Relaxed structures: Ca3W on amorphous HfSiO4

The learned potential PET-MAD made the oxide and the electrode by melting and quenching. DFT then relaxed the atoms toward forces of 0.1 eV/Å.

A periodic stack of oxide and electrode (Ca25Hf19O76Si19W8), relaxed in r2SCAN:
147
Lattice="10.5 0 0 0 10.5 0 0 0 25.784" pbc="T T T"
Si 10.02 1.371 0.333
O 7.225 7.075 0.276
O 0.998 0.698 0.608
O 6.431 2.365 0.733
O 5.839 9.405 0.748
O 1.739 8.604 0.863
O 3.606 6.556 1.23
Hf 10.224 7.925 1.33
Si 6.934 8.324 1.251
Hf 5.575 0.734 1.535
O 8.39 9.018 1.542
O 0.22 6 1.564
O 9.177 1.249 1.698
O 3.571 0.841 1.896
O 5.585 5.008 2.044
O 8.636 4.324 2.246
Hf 1.919 10.066 2.225
Si 4.03 5.48 2.312
Hf 6.802 3.596 2.398
O 3.101 4.123 2.404
Si 9.747 5.39 2.69
O 6.474 7.733 2.72
O 0.083 9.44 2.773
O 6.829 0.376 3.013
O 8.947 6.835 2.98
O 5.266 2.311 3.141
Hf 3.319 2.39 3.238
Hf 8.808 10.467 3.24
O 2.939 8.932 3.531
O 1.695 1.023 3.804
O 3.987 6.054 3.843
Si 7.666 7.484 3.778
O 0.002 5.029 4.079
O 6.875 3.807 4.484
O 8.203 8.827 4.463
O 7.249 6.454 4.946
O 8.767 1.055 4.982
Si 2.64 8.551 5.053
Ca 6.431 1.45 5.165
O 1.281 7.701 5.237
O 3.324 2.099 5.309
Si 2.117 0.967 5.405
Si 3.925 6.02 5.445
Si 6.777 5.021 5.533
Hf 0.657 5.883 5.705
O 3.812 7.64 5.849
O 2.652 9.985 5.882
O 2.593 5.237 5.983
O 5.24 5.273 6.048
O 1.002 1.564 6.394
Hf 9.527 1.185 6.818
O 7.716 4.663 6.822
O 9.54 6.539 6.83
Ca 8.432 8.546 6.769
O 0.088 4.355 7.07
Ca 2.268 3.29 7.414
Si 9.182 5.087 7.544
Ca 4.425 8.95 7.944
Ca 6.798 3.434 8.722
O 8.799 4.964 9.1
Ca 7.45 0.074 9.799
Ca 0.705 9.638 9.785
Ca 10.095 3.192 10.32
Ca 7.672 6.704 10.302
Ca 3.649 4.998 10.756
Ca 3.631 1.489 11.053
Ca 4.299 8.279 11.854
Ca 0.443 6.215 12.233
W 1.623 3.424 13.126
Ca 6.675 4.002 13.068
Ca 9.976 0.793 13.209
Ca 5.953 0.367 13.952
W 2.525 1.198 13.992
W 3.156 5.24 13.987
W 9.987 3.659 14.493
Ca 1.805 8.58 14.457
W 4.072 2.9 14.681
Ca 8.579 7.168 14.916
W 0.928 5.471 15.268
W 1.311 2.511 15.82
Ca 4.862 6.886 15.924
W 2.944 4.381 16.455
O 7.043 7.251 16.512
Ca 3.625 0.375 16.908
Ca 9.252 0.863 17.149
Ca 5.843 3.288 17.45
Ca 9.602 4.556 17.657
Ca 1.462 7.491 17.83
Si 6.852 7.624 18.058
O 6.772 9.225 18.283
O 5.475 6.871 18.548
O 8.108 7.037 18.949
Ca 1.753 2.54 19.048
Hf 4.27 5.548 19.442
O 10.446 8.508 19.396
O 2.316 6.229 19.509
O 4.516 0.158 19.612
O 10.227 5.926 19.693
O 5.58 3.96 19.751
Si 9.406 7.344 19.843
Hf 6.525 10.319 19.915
Si 1.177 5.632 20.504
O 2.156 9.875 20.598
O 0.327 1.39 20.682
Hf 8.834 1.963 20.727
O 1.258 4.039 20.725
Si 3.442 0.337 20.832
O 6.642 1.664 20.833
O 2.929 1.873 20.924
Si 6.364 3.302 21.021
O 7.926 3.742 21.04
Hf 0.209 9.826 21.023
O 6.666 8.903 21.253
O 4.083 5.595 21.424
O 9.056 7.892 21.359
O 1.072 6.477 21.838
O 9.159 0.378 22.181
Hf 1.452 2.585 22.248
O 4.183 0.028 22.283
Si 7.666 8.141 22.254
O 5.619 3.47 22.474
O 7.281 6.688 22.806
O 0.578 9.014 22.872
O 10.053 3.013 22.955
O 2.657 3.628 23.303
Hf 3.944 5.073 23.271
O 2.024 0.921 23.526
Si 8.502 0.117 23.631
O 7.976 9.078 23.559
Si 3.605 0.442 23.748
Hf 0.68 6.921 23.716
O 7.378 1.202 23.92
O 4.922 6.909 24.225
Si 9.507 3.839 24.263
O 10.095 5.33 24.326
O 2.451 6.12 24.277
Hf 6.151 2.684 24.351
O 7.853 4.065 24.398
Hf 6.704 5.977 24.538
O 4.583 1.414 24.585
O 3.308 9.627 24.693
Hf 1.158 9.673 24.678
O 5.308 4.496 24.787
O 9.61 0.296 24.862
O 10.191 8.097 25.184
Hf 3.328 7.595 25.312
O 9.952 2.871 25.535

A periodic stack of oxide and electrode (Ca25Hf19O76Si19W8), relaxed in r2SCAN:
147
Lattice="10.5 0 0 0 10.5 0 0 0 24.6329" pbc="T T T"
O 1.252 4.103 0.055
O 9.82 8.928 0.136
O 4.826 0.505 0.367
O 8.866 1.042 0.418
O 3.548 2.694 0.392
Si 2.767 4.176 0.525
Hf 0.999 9.603 0.999
Hf 5.515 9.288 1.284
Hf 8.854 7.472 1.39
O 9.52 3.34 1.528
O 9.923 5.758 1.545
Si 9.514 1.739 1.748
O 7.265 8.648 1.695
Hf 4.924 2.026 1.797
O 5.949 3.665 1.838
O 0.449 0.972 1.987
O 7.181 6.117 1.973
O 2.95 4.428 2.121
O 6.262 0.527 2.486
O 2.414 9.626 2.527
Si 6.593 4.838 2.723
O 10.135 8.776 2.655
O 8.6 1.52 3.09
O 4.809 8.644 3.073
O 3.783 1.856 3.338
Hf 9.676 4.73 3.314
Si 2.04 4.414 3.427
O 1.109 3.071 3.567
O 1.009 5.602 3.608
Si 7.363 0.646 3.706
Hf 1.843 1.142 3.747
O 7.705 4.18 3.7
Si 3.359 9.003 3.723
O 5.441 5.514 3.761
Ca 6.817 7.59 3.937
Si 9.818 9.316 4.18
O 8.16 9.754 4.18
O 2.787 7.677 4.456
O 0.362 0.01 4.595
O 3.099 4.372 4.664
O 3.349 10.231 4.765
O 6.54 1.328 4.927
Si 4.58 4.929 5.012
O 9.79 4.441 5.421
O 9.995 8.259 5.385
O 2.327 1.812 5.629
Hf 4.442 1.624 5.723
O 5.33 3.709 5.739
Ca 7.735 3.288 5.806
Hf 9.935 6.386 6.019
Si 2.827 7.064 5.969
O 4.225 6.147 6.053
O 1.519 6.151 6.32
Ca 1.3 3.651 6.46
Ca 1.838 10.288 6.771
O 2.892 8.201 7.1
O 4.104 0.32 7.198
Ca 5.218 4.532 8.091
Ca 4.838 8.963 8.28
Si 4.401 1.665 8.431
Ca 1.663 6.94 8.723
Ca 8.886 8.62 9.179
Ca 9.076 4.905 9.476
Ca 7.204 1.632 9.637
W 6.511 6.801 9.918
Ca 2.696 3.475 10.335
W 4.17 6.633 10.88
Ca 2.593 9.906 11.148
W 6.231 4.748 11.32
W 6.143 8.694 11.622
W 7.871 6.913 12.039
Ca 5.288 1.56 12.458
Ca 1.227 6.64 12.496
Ca 9.127 10.249 12.654
W 4.25 4.94 12.756
W 4.203 7.98 13.002
Ca 8.478 4.14 13.39
W 6.04 6.428 13.748
Ca 1.742 2.97 13.892
Ca 6.292 9.47 14.915
Ca 2.352 9.925 15.115
Ca 5.296 3.112 15.637
Ca 3.55 6.372 15.643
Ca 9.909 7.667 15.847
Ca 8.864 1.774 16.132
O 0.887 9.248 16.881
O 0.117 1.292 17.64
O 4.77 3.046 18.028
O 10.383 6.575 17.989
Ca 6.699 7.486 18.117
Si 0.468 10.242 18.081
O 10.225 3.837 18.312
O 8.01 5.453 18.306
Ca 6.272 0.774 18.505
O 2.115 2.643 18.633
Hf 6.419 4.254 18.731
Si 9.579 5.319 18.672
Si 0.504 2.485 18.767
O 9.823 9.381 18.898
O 5.168 5.881 19.009
Si 3.667 2.488 19.079
O 2.954 8.09 19.167
O 1.644 10.117 19.215
Hf 0.939 7.894 19.25
O 4.096 0.943 19.4
O 10.497 1.716 20.1
O 1.73 6.158 20.17
O 7.744 8.027 20.246
O 5.231 8.501 20.246
O 9.745 5.528 20.287
Hf 3.873 6.725 20.324
O 3.91 3.436 20.383
O 7.038 3.894 20.527
Hf 3.318 9.849 20.459
O 7.242 0.365 20.56
Hf 9.031 9.502 20.896
O 1.049 3.776 21.083
Si 0.657 5.311 21.098
O 0.334 8.326 21.1
Si 6.467 8.064 21.248
O 2.27 0.479 21.76
O 6.04 6.609 21.849
O 3.316 8.142 21.826
Hf 0.809 1.953 21.888
Si 3.739 3.855 21.941
O 3.459 5.457 21.926
Si 6.49 0.307 21.992
O 4.873 0.466 22.076
Hf 6.726 4.691 22.28
O 9.701 0.38 22.396
O 6.785 9.209 22.393
O 2.704 2.806 22.642
O 0.406 5.837 22.617
O 5.15 3.611 22.705
O 7.304 1.284 23.03
Hf 10.219 7.808 23.102
O 9.911 2.636 23.265
Hf 3.473 1.106 23.549
Si 8.885 1.355 23.457
O 8.018 4.255 23.588
Hf 3.303 7.158 23.613
O 8.943 6.646 24.086
O 1.675 8.036 24.317
O 1.897 0.348 24.379
Hf 9.83 4.678 24.431
O 3.557 5.39 24.486
O 4.64 8.145 24.595

A periodic stack of oxide and electrode (Ca25Hf19O76Si19W8), relaxed in r2SCAN:
147
Lattice="10.5 0 0 0 10.5 0 0 0 25.2714" pbc="T T T"
O 8.33 4.879 0.013
O 1.467 0.102 0.094
Hf 7.688 3.008 0.094
O 4.65 9.739 0.055
O 2.456 5.728 0.441
O 9.347 1.996 0.484
Hf 9.408 6.738 0.809
O 0.171 8.29 0.99
O 7.067 10.048 1.028
Si 1.181 9.488 1.272
O 4.7 7.365 1.368
Si 4.244 8.924 1.446
O 7.861 7.474 1.64
O 2.646 8.869 1.627
O 1.446 2.732 1.77
Hf 3.485 5.986 2.019
O 6.872 3.127 2.169
O 3.966 3.865 2.226
O 10.058 5.509 2.259
O 0.658 10.394 2.506
O 3.631 1.372 2.702
Si 2.735 2.69 2.691
Hf 7.142 8.94 2.739
O 5.034 9.454 2.762
Si 5.514 3.724 2.887
O 5.66 5.324 3.244
O 2.393 6.451 3.573
O 8.934 9.293 3.599
Si 10.131 10.371 3.733
Si 9.747 5.303 3.81
O 6.725 0.366 3.941
O 9.501 1.329 3.967
Hf 7.684 2.068 4.004
O 8.15 5.136 4.097
Hf 4.652 0.55 4.211
O 5.475 2.779 4.203
O 2.389 3.141 4.206
O 6.904 7.486 4.325
O 10.409 3.982 4.503
Si 6.721 5.893 4.452
O 10.407 6.6 4.636
O 3.109 9.887 4.648
Si 1.552 6.548 4.961
O 0.41 9.818 5.06
Si 1.322 3.689 5.316
Si 1.925 9.485 5.633
O 1.796 5.184 5.801
O 6.189 5.248 5.84
O 1.883 7.855 5.837
Ca 8.939 8.317 5.767
O 7.584 2.514 5.859
O 4.73 1.143 6.218
O 1.119 2.629 6.509
Hf 5.656 3.253 6.563
O 3.766 3.512 7.015
O 2.067 10.266 7.019
Ca 9.397 2.171 7.26
Hf 2.962 1.645 7.395
Ca 5.826 10.34 7.899
Ca 6.704 6.208 8.001
Ca 3.426 4.453 9.092
Ca 1.75 9.455 9.129
Ca 6.704 2.83 10.05
Ca 8.501 9.085 10.013
W 3.751 1.11 10.191
W 4.454 9.26 10.604
Ca 0.688 1.882 11.146
Ca 9.315 5.274 11.515
Ca 5.886 6.53 11.715
Ca 2.117 7.196 11.728
W 2.978 10.213 12.152
Ca 6.07 0.341 12.617
Ca 3.671 3.351 12.935
W 6.778 3.849 13.284
Ca 10.192 9.56 13.702
W 8.982 3.452 14.192
W 7.765 5.806 14.469
Ca 4.426 7.675 14.706
Ca 0.658 5.458 15.042
W 5.81 4.662 15.483
Ca 2.934 0.835 15.595
Ca 6.749 1.654 15.716
W 8.211 4.341 16.487
Ca 10.256 1.972 16.869
Ca 8.918 7.529 17.049
O 2.097 1.89 17.643
Ca 2.866 4.06 17.747
Si 10.158 4.864 17.972
Ca 5.77 6.314 18.034
Ca 1.916 7.884 18.3
O 10.382 8.666 18.286
O 5.728 9.458 18.547
O 2.836 10.182 18.64
O 0.228 0.614 18.872
Si 1.833 0.989 18.95
O 0.88 4.022 19.007
O 7.479 7.553 19.079
O 8.288 10.064 19.069
Ca 6.939 3.041 19.318
O 10.086 6.027 19.303
Si 4.306 9.759 19.345
Si 9.888 9.754 19.34
Si 7.058 9.078 19.479
O 3.861 8.297 19.885
O 6.326 5.223 19.983
O 3.312 5.053 20.066
O 4.637 0.504 20.276
Hf 8.327 5.878 20.318
O 2.006 1.501 20.493
Hf 1.278 5.251 20.538
O 1.477 7.38 20.603
O 8.546 3.859 20.946
O 10.139 9.387 20.891
O 6.615 9.244 21.051
O 7.56 1.413 21.218
O 5.449 2.868 21.293
Hf 4.86 4.753 21.273
O 10.094 1.895 21.601
O 10.116 5.814 21.749
Si 1.179 2.12 21.767
Si 8.605 2.477 21.786
Hf 3.216 7.845 21.778
Hf 5.705 0.884 21.904
O 1.572 3.692 21.922
O 4.945 6.753 22.017
Hf 0.046 7.844 22.088
Hf 6.703 7.688 22.415
O 7.433 5.787 22.476
O 2.228 6.22 22.633
O 4.249 9.445 22.562
O 1.702 8.903 22.894
O 1.476 1.378 23.198
O 4.145 4.269 23.247
O 4.204 1.496 23.277
O 8.315 2.99 23.344
Hf 9.074 5.039 23.333
Hf 2.849 10.363 23.682
O 6.582 0.431 23.76
Hf 2.195 4.793 23.969
O 9.782 6.842 24.035
Si 4.325 2.882 24.13
O 6.757 8.374 24.231
O 0.37 3.971 24.311
O 2.88 2.967 24.894
Si 6.343 9.812 24.876
O 5.691 2.957 24.962
Hf 0.746 2.168 25.266

A periodic stack of oxide and electrode (Ca25Hf19O76Si19W8), relaxed in r2SCAN:
147
Lattice="10.5 0 0 0 10.5 0 0 0 24.8544" pbc="T T T"
O 0.245 0.618 0.025
O 8.609 2.123 0.192
Hf 4.139 1.895 0.517
O 9.196 7.094 0.538
O 0.536 3.152 0.646
O 3.252 10.395 0.708
O 6.011 2.146 0.922
O 7.611 4.317 1.129
Si 7.514 2.713 1.215
Hf 0.634 6.886 1.211
O 3.644 5.773 1.354
O 6.385 7.251 1.428
O 9.135 9.629 1.383
Hf 2.037 4.07 1.482
Si 0.032 10.392 1.511
O 1.203 9.19 1.727
Si 2.807 9.537 2.026
Hf 7.997 5.989 2.112
O 3.879 8.327 2.179
O 3.337 2.502 2.286
O 9.888 5.981 2.633
O 0.141 0.918 2.7
O 7.947 2.072 2.68
Si 3.406 6.419 2.849
O 6.666 10.14 2.887
O 1.892 7.113 3.054
Hf 5.733 8.399 3.248
O 1.05 3.537 3.386
O 2.929 10.392 3.383
Si 7.276 0.926 3.634
O 2.92 4.955 3.622
O 7.487 4.853 3.734
O 4.675 6.698 3.845
O 7.536 7.512 3.753
Hf 0.785 5.526 4.064
Hf 10.281 2.168 4.201
Hf 2.921 2.862 4.332
O 6.153 1.592 4.542
O 8.588 0.637 4.665
O 9.994 7.264 4.872
O 4.813 9.248 4.856
Si 3.508 10.182 4.895
O 9.629 4.181 5.127
Si 8.435 7.486 5.135
Si 8.05 4.653 5.208
O 3.716 1.207 5.468
O 4.394 3.664 5.59
Ca 3.914 5.812 5.826
O 1.644 5.963 5.84
O 8.103 8.858 5.934
O 2.361 9.64 5.935
O 7.946 6.141 6.003
O 1.649 3.027 6.058
Si 8.554 10.423 6.205
Hf 1.344 1.084 6.336
Hf 5.677 2.366 6.27
O 7.224 3.718 6.268
Ca 0.823 7.985 6.505
O 10.076 10.335 6.834
O 7.445 0.733 7.048
Ca 0.842 4.575 7.45
Ca 3.679 9.161 8.131
Ca 7.611 5.153 8.298
Ca 6.897 0.661 9.229
Ca 0.035 10.128 9.161
Ca 4.049 5.332 9.613
Ca 3.01 2.033 9.764
W 1.533 7.064 9.767
W 9.523 7.406 10.127
W 0.752 4.949 10.816
Ca 6.314 7.761 10.793
Ca 9.807 2.21 11.467
W 8.76 5.517 11.52
W 8.953 9.364 11.697
W 2.474 6.283 12.003
Ca 2.624 9.456 12.023
Ca 6.223 3.44 12.066
W 0.15 7.255 12.397
W 8.284 7.501 13.173
Ca 2.595 3.333 13.564
Ca 6.466 10.244 13.614
Ca 5.342 6.385 14.184
Ca 10.203 10.102 14.345
Ca 9.202 4.466 14.427
Ca 1.68 6.851 15.049
Ca 5.824 2.76 16.271
Ca 8.163 7.405 16.5
Ca 0.757 2.272 17.372
Ca 3.467 9.712 17.6
O 9.873 8.4 17.721
Ca 3.235 5.238 17.837
Si 1.053 7.556 17.943
O 7.888 10.078 18.444
O 10.428 0.429 18.526
O 6.186 1.694 18.672
Si 9.442 9.647 18.693
O 4.295 3.482 18.885
O 1.604 3.821 18.871
O 1.86 8.771 18.916
O 2.567 0.95 19.099
Ca 8.267 4.476 19.233
Si 6.715 0.262 19.34
O 5.469 9.658 19.398
O 9.396 6.303 19.749
Si 5.471 2.776 19.755
O 2.79 5.911 20.048
Hf 2.73 2.685 20.13
Hf 0.768 5.467 20.072
Hf 1.216 10.267 20.092
O 9.84 9.206 20.223
O 6.501 3.833 20.401
O 4.908 7.239 20.471
O 9.904 3.805 20.652
Si 5.656 8.643 20.728
O 7.107 0.669 20.832
O 7.22 8.337 20.828
O 4.603 2.031 20.914
O 1.01 1.624 21.02
Si 3.789 6.329 21.211
Hf 8.86 7.35 21.32
O 1.724 3.904 21.601
Si 0.352 2.983 21.671
O 0.558 6.888 21.702
O 1.812 9.377 21.948
O 4.423 5.014 21.967
O 7.913 5.743 22.013
O 4.987 9.416 22.002
Hf 6.39 4.588 22.408
O 3.161 7.07 22.509
Hf 6.169 0.887 22.612
Si 0.924 8.165 22.684
O 9.813 8.59 22.897
O 6.541 2.783 23.042
O 10.216 2.574 23.072
Hf 3.484 9.31 23.518
O 4.34 0.737 23.598
O 7.43 10.443 23.724
O 7.085 7.82 23.815
Hf 3.457 5.602 24.121
O 5.653 5.658 24.15
O 1.621 8.25 24.154
O 4.511 7.921 24.492
Hf 8.562 8.965 24.452
Si 10.157 2.148 24.635
O 3.438 3.609 24.584
Si 5.944 7.171 24.705
O 1.558 5.652 24.758

A periodic stack of oxide and electrode (Ca25Hf19O76Si19W8), relaxed in r2SCAN:
147
Lattice="10.5 0 0 0 10.5 0 0 0 26.4761" pbc="T T T"
O 1.197 5.863 0.065
Hf 3.131 6.417 0.11
Hf 7.901 6.396 0.116
O 5.223 2.708 0.162
O 1.328 9.624 0.319
O 4.135 8.241 0.523
O 6.557 4.981 0.597
O 9.88 2.772 0.674
Si 5.557 3.897 1.189
O 9.141 10.428 1.386
O 4.08 4.572 1.538
O 9.093 5.739 1.646
O 7.494 7.681 1.754
Si 1.514 9.617 1.935
Si 4.462 8.872 2.042
O 5.719 9.889 2.107
O 2.676 6.465 2.15
Hf 9.831 1.721 2.274
Hf 0.458 6.156 2.307
Hf 7.639 9.497 2.443
O 3.056 9.579 2.44
O 1.026 0.575 2.617
O 6.105 3.329 2.602
O 0.63 8.391 2.569
O 1.588 4.254 2.746
Si 3.01 4.975 2.722
O 7.984 1.558 3.102
O 4.808 7.686 3.082
Hf 8.229 6.379 3.456
Si 7.21 2.878 3.688
O 0.043 2.5 4.043
O 8.249 4.118 4.022
O 8.461 8.684 4.028
O 3.738 4.972 4.207
O 1.113 6.373 4.416
Hf 10.419 7.977 4.548
Hf 1.599 1.301 4.591
Hf 10.4 4.617 4.717
O 3.469 1.722 4.899
O 6.505 6.189 4.932
Hf 4.767 6.961 4.892
O 1.411 9.73 4.876
O 6.475 2.547 5.103
O 9.181 6.315 5.44
O 1.679 3.953 5.752
Si 3.115 4.675 5.771
O 4.712 8.621 5.917
Hf 4.932 1.979 6.236
Ca 7.485 4.569 6.283
O 3.507 6.124 6.392
Si 1.173 9.8 6.516
O 1.01 0.943 6.576
O 10.455 8.745 6.64
O 4.115 3.744 6.665
O 4.669 0.339 7.262
Si 4.171 9.305 7.266
O 2.484 9.312 7.359
Ca 9.296 7.168 7.701
Ca 0.528 2.929 7.779
Ca 4.462 5.419 8.497
O 4.526 8.472 8.603
Ca 2.484 8.412 9.665
Ca 7.533 2.769 10.048
Ca 6.1 8.81 10.144
Ca 0.347 5.498 10.569
Ca 3.379 2.474 10.866
Ca 10.038 10.494 10.913
W 0.241 2.835 12.081
Ca 7.519 5.708 12.31
Ca 3.135 5.813 12.991
Ca 3.033 10.133 13.17
W 8.58 2.651 13.399
Ca 7.253 10.359 13.534
Ca 10.298 7.971 13.712
W 2.109 2.788 13.833
W 10.474 4.747 13.771
W 0.113 1.138 14.009
Ca 5.37 3.009 14.24
W 8.312 4.363 15.079
W 1.7 4.48 15.647
Ca 6.37 7.263 15.753
W 10.268 2.864 15.89
Ca 2.509 1.246 16.439
Ca 2.609 7.692 16.449
Ca 9.53 10.241 16.823
Ca 9.734 6.157 16.924
Ca 4.426 4.589 17.485
Ca 7.776 2.803 17.943
O 8.702 7.289 18.792
Ca 1.071 3.584 18.936
O 10.272 9.552 19.009
Ca 5.247 10.37 19.112
Hf 6.868 6.216 19.23
O 7.984 4.524 19.561
O 5.056 5.37 19.62
Si 9.481 8.327 19.742
O 1.477 1.476 20.141
Hf 10.138 0.666 20.316
O 9.361 2.513 20.456
O 3.022 3.46 20.551
O 10.454 7.546 20.744
O 8.524 9.286 20.725
Si 8.9 4.019 20.812
O 10.295 4.898 20.839
O 6.77 7.381 20.794
O 2.089 6.149 21.031
Hf 3.789 5.245 21.127
O 3.939 1.014 21.214
Si 2.646 1.995 21.151
O 5.987 9.847 21.226
Si 0.54 6.245 21.482
Si 7.154 8.762 21.489
O 0.134 0.112 22.132
O 8.088 4.133 22.192
O 6.652 1.916 22.422
O 4.83 6.11 22.61
Hf 5.232 0.597 22.69
O 2.092 2.151 22.678
O 0.347 6.344 23.055
O 7.403 8.7 23.075
Si 7.225 3.204 23.23
O 3.427 4.229 23.208
Si 0.651 10.349 23.637
O 6.05 4.131 23.849
Si 4.753 5.081 23.845
Si 2.289 3.224 23.88
O 2.267 10.218 23.851
O 0.847 3.848 24.161
O 0.048 8.923 24.232
O 4.732 1.612 24.268
O 5.184 9.452 24.253
O 8.207 2.758 24.422
Si 6.719 8.825 24.561
O 10.439 0.843 24.754
Hf 0.34 6.906 24.958
O 2.367 7.602 25.122
Hf 9.788 3.457 25.299
O 9.246 5.369 25.331
O 4.314 5.496 25.312
O 6.698 7.413 25.302
O 2.819 2.797 25.356
Hf 3.275 9.448 25.368
O 7.681 9.865 25.374
Si 4.15 1.916 25.734
Hf 9.601 9.825 25.918
O 9.49 7.822 26.194
O 3.72 0.545 26.438

A periodic stack of oxide and electrode (Ca25Hf19O76Si19W8), relaxed in r2SCAN:
147
Lattice="10.5 0 0 0 10.5 0 0 0 25.1943" pbc="T T T"
O 4.893 3.357 0.095
Si 3.315 3.782 0.133
O 6.855 5.034 0.124
Si 6.067 6.464 0.225
Si 6.51 3.453 0.294
O 2.949 8.032 0.275
Si 2.536 9.591 0.276
O 10.4 6.102 0.677
O 6.993 7.653 0.745
Si 10.021 10.045 0.919
O 6.335 10.451 0.89
O 3.585 0.052 1.045
Si 3.245 6.601 1.032
O 1.169 9.799 1.203
O 4.835 6.426 1.307
O 7.24 2.935 1.618
O 2.79 3.317 1.592
O 9.97 0.956 1.741
O 9.208 8.917 1.686
O 10.383 3.555 1.786
Si 4.989 0.167 1.865
Hf 7.301 8.957 2.238
O 2.334 6.468 2.351
Hf 0.153 5.332 2.525
Hf 8.874 2.591 2.644
O 5.01 1.462 2.769
O 5.119 9.326 2.801
Hf 1.09 0.653 3.105
O 7.864 0.24 3.21
Si 2.802 3.44 3.189
O 9.001 4.606 3.575
O 1.644 4.441 3.71
O 2.533 1.911 3.756
O 4.174 3.843 3.921
O 6.946 8.029 3.956
O 10.318 1.736 4.228
O 1.101 9.781 4.338
O 7.742 2.441 4.449
O 0.485 6.781 4.372
Hf 2.623 6.301 4.532
O 4.652 6.605 4.496
Si 7.545 0.818 4.682
Hf 4.496 1.64 4.749
Hf 4.859 8.741 4.825
O 6.065 0.352 5.117
O 3.606 10.439 5.356
Hf 8.369 4.267 5.463
Hf 5.398 4.763 5.484
Si 7.32 7.559 5.481
O 7.149 5.959 5.619
O 3.03 8.064 5.554
O 8.85 7.991 5.673
O 8.65 0.477 5.829
Si 9.956 1.458 5.841
Si 10.216 7.105 5.797
O 4.848 2.902 6.212
O 2.549 5.403 6.226
O 6.116 8.276 6.31
Hf 1.885 9.62 6.291
O 9.755 5.658 6.387
O 9.649 2.927 6.452
O 0.648 0.77 6.685
O 0.644 8.011 6.801
Ca 0.873 4.343 7.212
Ca 3.772 6.698 7.679
Ca 4.393 3.149 8.404
Ca 0.7 1.202 9.13
Ca 0.573 7.905 9.277
Ca 3.825 10.012 9.707
Ca 7.939 5.126 9.99
Ca 6.902 1.435 10.352
Ca 1.947 4.465 10.756
W 5.186 4.051 11.469
W 3.622 2.094 11.783
Ca 4.293 7.281 11.983
Ca 8.065 9.11 12.323
Ca 9.503 2.527 12.447
W 4.945 0.271 12.826
Ca 1.521 10.338 12.796
W 6.183 2.486 13.168
Ca 0.664 6.2 13.451
W 3.975 4.447 13.635
Ca 7.055 5.569 13.606
W 1.949 2.947 13.655
W 3.783 1.611 14.688
Ca 6.839 0.414 15.456
W 5.485 3.395 15.456
Ca 3.433 8.985 15.576
Ca 9.056 3.848 15.791
Ca 9.531 7.928 16.347
Ca 2.267 4.534 16.406
Ca 0.906 1.266 16.496
Ca 5.529 6.268 16.811
Si 6.697 3.751 17.563
Ca 4.4 1.594 18.004
O 8.34 3.593 18.046
O 9.263 7.798 18.575
O 10.047 1.189 18.814
O 6.192 4.963 18.816
Hf 9.961 3.549 19.135
O 2.461 1.105 19.236
Ca 7.131 8.497 19.266
Ca 1.165 9.727 19.329
O 3.621 3.427 19.805
O 7.634 0.223 19.874
O 9.744 5.383 19.869
Si 9.776 6.989 19.867
Si 9.164 0.865 20.111
O 5.9 2.239 20.1
Si 2.539 2.32 20.278
O 0.807 7.439 20.265
Hf 5.386 4.223 20.428
O 1.145 3.146 20.648
Si 6.396 0.889 20.769
O 8.956 2.361 20.776
O 5.193 10.32 20.885
O 8.741 7.647 21.009
O 9.918 10.288 21.053
O 4.39 5.618 21.618
O 6.349 7.387 21.625
O 1.884 9.495 21.556
O 2.924 1.695 21.78
O 6.863 4.194 21.844
Hf 1.863 7.325 21.933
O 7.108 1.196 22.224
Hf 3.653 10.31 22.223
O 3.807 8.031 22.324
Si 4.993 6.886 22.403
Si 7.805 7.694 22.351
Hf 8.165 3.054 22.569
Hf 1.134 3.299 22.731
O 1.319 5.527 22.705
Hf 0.322 10.162 22.872
O 0.136 1.625 22.976
O 7.622 9.142 23.049
O 0.45 7.931 23.209
O 9.771 4.125 23.293
O 8.37 6.628 23.4
O 5.002 10.48 23.673
Hf 6.839 0.184 24.033
Hf 10.185 6.096 23.956
O 5.408 6.728 23.951
O 2.208 10.136 23.983
O 2.466 3.097 24.16
O 7.193 2.451 24.335
O 9.632 10.182 24.571
O 2.964 5.377 25.183
